Relaxed crystal structures

KLi2NbO4 (Ama2), relaxed in r2SCAN:
{"group": "Ama2", "cell": {"a": 8.973, "b": 9.539, "c": 5.256}, "sites": [["K", "4a", 0, 0, 0], ["Nb", "4b", 0.25, 0.1386, 0.4659], ["Li", "8c", 0.1133, 0.2904, 0.9688], ["O", "4b", 0.25, 0.9485, 0.3938], ["O", "4b", 0.25, 0.1528, 0.8173], ["O", "8c", 0.0822, 0.2208, 0.3237]]}

KBeNbO4 (P63), relaxed in r2SCAN:
{"group": "P6_3", "cell": {"a": 5.245, "c": 9.134}, "sites": [["K", "2a", 0, 0, 0.25], ["Nb", "2b", "1/3", "2/3", 0.0244], ["Be", "2b", "1/3", "2/3", 0.405], ["O", "2b", "1/3", "2/3", 0.2262], ["O", "6c", 0.6372, 0.6131, -0.039]]}

KNbB2O6 (Pmn21), relaxed in r2SCAN:
{"group": "Pmn2_1", "cell": {"a": 7.427, "b": 3.977, "c": 9.176}, "sites": [["K", "2a", 0, 0.5175, 0.62], ["Nb", "2a", 0, 0.7871, 0.0127], ["B", "4b", 0.1659, 0.0176, 0.3018], ["O", "2a", 0, 0.3367, 0.0133], ["O", "2a", 0, 0.0484, 0.3733], ["O", "4b", 0.1826, 0.8557, 0.1728], ["O", "4b", 0.3088, 0.1661, 0.367]]}

KLi2NbO4 (I-42m), relaxed in r2SCAN:
{"group": "I-42m", "cell": {"a": 5.439, "c": 7.172}, "sites": [["Nb", "2a", 0, 0, 0], ["K", "2b", 0, 0, 0.5], ["Li", "4d", 0, 0.5, 0.25], ["O", "8i", 0.1945, 0.1945, 0.1532]]}

KLi2NbO4 (P21/m), relaxed in r2SCAN:
{"group": "P2_1/m", "cell": {"a": 5.378, "b": 9.225, "c": 5.387, "beta": 116.98}, "sites": [["K", "2a", 0, 0, 0], ["Nb", "2e", 0.7414, 0.25, 0.2829], ["Li", "4f", 0.3955, 0.1174, 0.5843], ["O", "2e", 0.5296, 0.25, 0.9], ["O", "2e", 0.1068, 0.25, 0.3324], ["O", "4f", 0.6777, 0.0851, 0.4399]]}

KLi2NbO4 (Ama2), relaxed in r2SCAN:
{"group": "Ama2", "cell": {"a": 9.018, "b": 5.44, "c": 9.236}, "sites": [["K", "4a", 0, 0, 0.98], ["Nb", "4b", 0.25, 0.3757, 0.1514], ["Li", "8c", 0.1173, 0.8777, 0.283], ["O", "4b", 0.25, 0.294, 0.9561], ["O", "4b", 0.25, 0.715, 0.1571], ["O", "8c", 0.0859, 0.23, 0.239]]}

KNbWO6 (Ima2), relaxed in r2SCAN:
{"group": "Ima2", "cell": {"a": 7.289, "b": 10.536, "c": 7.329}, "sites": [["K", "4b", 0.75, 0.3964, 0.317], ["Nb", "4b", 0.75, 0.7707, -0.0226], ["W", "4a", 0, 0, 0.2524], ["O", "4b", 0.75, 0.6885, 0.2231], ["O", "4b", 0.75, 0.0559, 0.2286], ["O", "8c", 0.9415, 0.8824, 0.0411], ["O", "8c", 0.9405, 0.8756, 0.4109]]}
